Relaxed crystal structures

TlCdF3 (R3m), relaxed in r2SCAN:
{"group": "R3m", "cell": {"a": 6.238, "c": 7.668}, "sites": [["Tl", "3a", 0, 0, 0], ["Cd", "3a", 0, 0, 0.4721], ["F", "9b", 0.1591, 0.8409, 0.2862]]}

KCrF3 (C2/m), relaxed in r2SCAN:
{"group": "I2/m", "cell": {"a": 5.806, "b": 8.631, "c": 5.795, "beta": 94.23}, "sites": [["K", "4h", 0.5, 0.2477, 0], ["Cr", "2a", 0, 0, 0], ["Cr", "2b", 0, 0.5, 0], ["F", "4g", 0, 0.228, 0], ["F", "4i", 0.2922, 0, 0.2083], ["F", "4i", 0.2335, 0, 0.6897]]}

TlNiF3 (P63/mmc), relaxed in r2SCAN:
{"group": "P6_3/mmc", "cell": {"a": 5.845, "c": 14.29}, "sites": [["Tl", "2b", 0, 0, 0.25], ["Tl", "4f", "1/3", "2/3", 0.0944], ["Ni", "2a", 0, 0, 0], ["Ni", "4f", "1/3", "2/3", 0.6545], ["F", "6h", 0.5186, 0.0372, 0.25], ["F", "12k", 0.1659, 0.3318, 0.5792]]}

NaMnF3 (R3), relaxed in r2SCAN:
{"group": "R3", "cell": {"a": 11.093, "c": 14.803}, "sites": [["Mn", "3a", 0, 0, 0.908], ["Mn", "3a", 0, 0, 0.4087], ["Mn", "9b", 0.328, 0.1651, 0.0722], ["Mn", "9b", 0.1687, 0.3351, 0.4407], ["Na", "3a", 0, 0, 0.1184], ["Na", "3a", 0, 0, 0.6181], ["Na", "9b", 0.3289, 0.1625, 0.2822], ["Na", "9b", 0.1676, 0.3353, 0.2317], ["F", "9b", 0.8588, 0.0132, 1.0007], ["F", "9b", 0.141, -0.0151, 0.5031], ["F", "9b", 0.4968, 0.1723, 0.1697], ["F", "9b", 0.3418, 0.3195, 0.1669], ["F", "9b", 0.1986, 0.0254, 0.1674], ["F", "9b", 0.0278, 0.3472, 0.3469], ["F", "9b", 0.1546, 0.1788, 0.3459], ["F", "9b", 0.3228, 0.4756, 0.3454]]}

LiMnF3 (R3), relaxed in r2SCAN:
{"group": "R3", "cell": {"a": 10.441, "c": 14.273}, "sites": [["Mn", "3a", 0, 0, 0.908], ["Mn", "3a", 0, 0, 0.4114], ["Mn", "9b", 0.3066, 0.1525, 0.0666], ["Mn", "9b", 0.1713, 0.3347, 0.4359], ["Li", "3a", 0, 0, 0.1962], ["Li", "3a", 0, 0, 0.6206], ["Li", "9b", 0.316, 0.1537, 0.273], ["Li", "9b", 0.1644, 0.3336, 0.2288], ["F", "9b", 0.827, -0.0215, -0.0075], ["F", "9b", 0.1565, 0.0012, 0.506], ["F", "9b", 0.4823, 0.1673, 0.1669], ["F", "9b", 0.3216, 0.3161, 0.1664], ["F", "9b", 0.1791, 0.012, 0.1757], ["F", "9b", 0.0133, 0.3302, 0.3366], ["F", "9b", 0.1606, 0.1749, 0.3328], ["F", "9b", 0.327, 0.4886, 0.3391]]}

NaMnF3 (P1), relaxed in r2SCAN:
{"group": "P1", "cell": {"a": 8.084, "b": 8.082, "c": 9.604, "alpha": 113.32, "beta": 113.33, "gamma": 86.67}, "sites": [["Mn", "1a", 0.85, 0.85, 0.9], ["Mn", "1a", 0.6506, 0.6502, 0.101], ["Mn", "1a", 0.8994, 0.3983, 0.6011], ["Mn", "1a", 0.398, 0.9014, 0.6029], ["Mn", "1a", 0.3422, 0.85, 0.9001], ["Mn", "1a", 0.8489, 0.3449, 0.9031], ["Mn", "1a", 0.0987, 0.101, 0.3956], ["Mn", "1a", 0.6017, 0.5975, 0.4019], ["Na", "1a", 0.1645, 0.1636, 0.1084], ["Na", "1a", 0.3361, 0.337, 0.8937], ["Na", "1a", 0.5837, 0.0869, 0.3909], ["Na", "1a", 0.0876, 0.5847, 0.3938], ["Na", "1a", 0.6591, 0.1629, 0.111], ["Na", "1a", 0.166, 0.6605, 0.1127], ["Na", "1a", 0.4107, 0.4124, 0.6115], ["Na", "1a", 0.9145, 0.9169, 0.6048], ["F", "1a", 0.8399, 0.1359, -0.022], ["F", "1a", 0.0516, 0.9268, 0.1485], ["F", "1a", 0.0732, 0.905, 0.8519], ["F", "1a", 0.3632, 0.6559, -0.0043], ["F", "1a", 0.5726, 0.4416, 0.1607], ["F", "1a", 0.5906, 0.4225, 0.8649], ["F", "1a", 0.608, 0.4059, 0.4954], ["F", "1a", 0.8183, 0.194, 0.6597], ["F", "1a", 0.8374, 0.1731, 0.3633], ["F", "1a", 0.1082, 0.9046, 0.4897], ["F", "1a", 0.3223, 0.6935, 0.6618], ["F", "1a", 0.3463, 0.6778, 0.3684], ["F", "1a", 0.6531, 0.8306, -0.011], ["F", "1a", 0.42, 0.0573, 0.841], ["F", "1a", 0.4247, 0.0534, 0.1336], ["F", "1a", 0.1264, 0.3545, -0.01], ["F", "1a", 0.9072, 0.5777, 0.8383], ["F", "1a", 0.9075, 0.5708, 0.1402], ["F", "1a", 0.3913, 0.0903, 0.5067], ["F", "1a", 0.173, 0.3127, 0.3564], ["F", "1a", 0.1557, 0.321, 0.6427], ["F", "1a", 0.889, 0.594, 0.5079], ["F", "1a", 0.675, 0.8067, 0.343], ["F", "1a", 0.6678, 0.8234, 0.6555]]}

NaMnF3 (P1), relaxed in r2SCAN:
{"group": "P1", "cell": {"a": 5.873, "b": 8.082, "c": 9.592, "alpha": 113.47, "beta": 74.15, "gamma": 85.68}, "sites": [["Mn", "1a", 0.8, 0.9, 0], ["Mn", "1a", 0.5334, 0.7679, 0.3364], ["Mn", "1a", 0.8646, 0.4322, 0.6685], ["Mn", "1a", 0.7977, 0.3945, 0.0053], ["Mn", "1a", 0.124, 0.0685, 0.3304], ["Mn", "1a", 0.4661, 0.7354, 0.6742], ["Na", "1a", 0.2193, 0.1108, 0.0016], ["Na", "1a", 0.1163, 0.5562, 0.335], ["Na", "1a", 0.444, 0.2256, 0.6723], ["Na", "1a", 0.2192, 0.6048, 0.0033], ["Na", "1a", 0.538, 0.2827, 0.3434], ["Na", "1a", 0.8913, 0.9422, 0.6629], ["F", "1a", 0.1109, 0.8827, 0.8049], ["F", "1a", 0.7869, 0.1902, 0.088], ["F", "1a", 0.0683, 0.9088, 0.1143], ["F", "1a", 0.4542, 0.5589, 0.139], ["F", "1a", 0.1512, 0.8718, 0.4174], ["F", "1a", 0.426, 0.5901, 0.4503], ["F", "1a", 0.7766, 0.2255, 0.473], ["F", "1a", 0.4764, 0.535, 0.7568], ["F", "1a", 0.7582, 0.2536, 0.7813], ["F", "1a", 0.8754, 0.6038, 0.2034], ["F", "1a", 0.1672, 0.3115, 0.9079], ["F", "1a", 0.8774, 0.6072, 0.9006], ["F", "1a", 0.2058, 0.2633, 0.5375], ["F", "1a", 0.534, 0.9505, 0.2251], ["F", "1a", 0.2247, 0.2562, 0.2451], ["F", "1a", 0.5798, 0.9188, 0.8673], ["F", "1a", 0.853, 0.6252, 0.5772], ["F", "1a", 0.565, 0.9178, 0.5628]]}

NaMnF3 (P1), relaxed in HSE06:
{"group": "P1", "cell": {"a": 5.942, "b": 8.156, "c": 9.635, "alpha": 113.42, "beta": 74.29, "gamma": 85.18}, "sites": [["Mn", "1a", 0.8, 0.9, 0], ["Mn", "1a", 0.5283, 0.7664, 0.3358], ["Mn", "1a", 0.8591, 0.4321, 0.6694], ["Mn", "1a", 0.7976, 0.3942, 0.0056], ["Mn", "1a", 0.123, 0.0696, 0.3303], ["Mn", "1a", 0.4656, 0.7369, 0.6746], ["Na", "1a", 0.2187, 0.11, 0.0008], ["Na", "1a", 0.1133, 0.5543, 0.3349], ["Na", "1a", 0.4406, 0.2262, 0.672], ["Na", "1a", 0.2178, 0.6043, 0.0036], ["Na", "1a", 0.5353, 0.284, 0.3435], ["Na", "1a", 0.8896, 0.9422, 0.6627], ["F", "1a", 0.1105, 0.881, 0.8053], ["F", "1a", 0.7839, 0.1889, 0.0857], ["F", "1a", 0.0628, 0.9095, 0.1167], ["F", "1a", 0.454, 0.5571, 0.1386], ["F", "1a", 0.1501, 0.8736, 0.4167], ["F", "1a", 0.4236, 0.592, 0.4517], ["F", "1a", 0.7765, 0.2259, 0.4723], ["F", "1a", 0.4746, 0.5366, 0.7565], ["F", "1a", 0.7574, 0.2554, 0.7824], ["F", "1a", 0.8695, 0.6018, 0.2042], ["F", "1a", 0.1648, 0.3118, 0.9087], ["F", "1a", 0.8734, 0.6081, 0.9], ["F", "1a", 0.2004, 0.2646, 0.5379], ["F", "1a", 0.5322, 0.9467, 0.2229], ["F", "1a", 0.2236, 0.2544, 0.244], ["F", "1a", 0.5794, 0.9175, 0.8671], ["F", "1a", 0.8489, 0.6233, 0.5768], ["F", "1a", 0.5604, 0.917, 0.5621]]}

LiFeF3 (P1), relaxed in r2SCAN:
{"group": "P1", "cell": {"a": 7.485, "b": 7.52, "c": 7.664, "alpha": 85.79, "beta": 83.54, "gamma": 84.71}, "sites": [["Li", "1a", 0, 0, 0], ["Li", "1a", 0.0009, 0.5006, 0.4857], ["Li", "1a", 0.2016, 0.7142, 0.2275], ["Li", "1a", 0.2268, 0.216, 0.7232], ["Li", "1a", 0.4922, 0.9896, 0.4902], ["Li", "1a", 0.7024, 0.7074, 0.6932], ["Li", "1a", 0.7119, 0.1963, 0.1968], ["Li", "1a", 0.8111, 0.8176, 0.304], ["Fe", "1a", 0.1914, 0.7107, 0.6957], ["Fe", "1a", 0.1982, 0.1906, 0.2071], ["Fe", "1a", 0.515, 0.5077, 0.0043], ["Fe", "1a", 0.5178, 0.5075, 0.4856], ["Fe", "1a", 0.5213, 0.9851, 0.0024], ["Fe", "1a", 0.7277, 0.1802, 0.6764], ["Fe", "1a", 0.9914, 0.0323, 0.5297], ["Fe", "1a", 0.9922, 0.5125, 0.0157], ["F", "1a", 0.0754, 0.9434, 0.2729], ["F", "1a", 0.0888, 0.7687, 0.9329], ["F", "1a", 0.1057, 0.2666, 0.4558], ["F", "1a", 0.1076, 0.4518, 0.7764], ["F", "1a", 0.2498, 0.6085, 0.456], ["F", "1a", 0.2552, 0.9624, 0.5989], ["F", "1a", 0.2643, 0.4435, 0.0991], ["F", "1a", 0.2754, 0.0966, 0.9514], ["F", "1a", 0.4203, 0.7536, 0.099], ["F", "1a", 0.4369, 0.0875, 0.2599], ["F", "1a", 0.4494, 0.6081, 0.749], ["F", "1a", 0.4638, 0.2647, 0.5979], ["F", "1a", 0.6037, 0.4208, 0.2436], ["F", "1a", 0.6068, 0.7502, 0.4479], ["F", "1a", 0.6088, 0.9467, 0.7416], ["F", "1a", 0.6191, 0.2479, 0.93], ["F", "1a", 0.7497, 0.0777, 0.4233], ["F", "1a", 0.7529, 0.596, 0.9176], ["F", "1a", 0.7589, 0.9514, 0.0975], ["F", "1a", 0.7723, 0.4316, 0.5823], ["F", "1a", 0.9376, 0.769, 0.5878], ["F", "1a", 0.9561, 0.2507, 0.1155], ["F", "1a", 0.9612, 0.6085, 0.2529], ["F", "1a", 0.9657, 0.1163, 0.7795]]}

AgMnF3 (R3), relaxed in r2SCAN:
{"group": "R3", "cell": {"a": 11.598, "c": 14.047}, "sites": [["Mn", "3a", 0, 0, 0.91], ["Mn", "3a", 0, 0, 0.4201], ["Mn", "9b", 0.3437, 0.1766, 0.0752], ["Mn", "9b", 0.1629, 0.3349, 0.4368], ["Ag", "3a", 0, 0, 0.16], ["Ag", "3a", 0, 0, 0.6459], ["Ag", "9b", 0.3436, 0.1797, 0.3225], ["Ag", "9b", 0.1653, 0.3184, 0.1997], ["F", "9b", 0.8799, 0.04, 1.0057], ["F", "9b", 0.1412, -0.021, 0.5062], ["F", "9b", 0.5132, 0.1844, 0.1567], ["F", "9b", 0.3659, 0.3313, 0.1711], ["F", "9b", 0.2228, 0.0549, 0.1827], ["F", "9b", 0.0277, 0.3548, 0.3493], ["F", "9b", 0.1384, 0.1712, 0.3459], ["F", "9b", 0.317, 0.4563, 0.3361]]}

NaMnF3 (Pnma), relaxed in HSE06:
{"group": "Pnma", "cell": {"a": 5.763, "b": 8.029, "c": 5.544}, "sites": [["Na", "4c", 0.0564, 0.25, 0.9837], ["Mn", "4b", 0, 0, 0.5], ["F", "4c", 0.4458, 0.25, 0.1187], ["F", "8d", 0.3027, 0.0633, 0.6933]]}
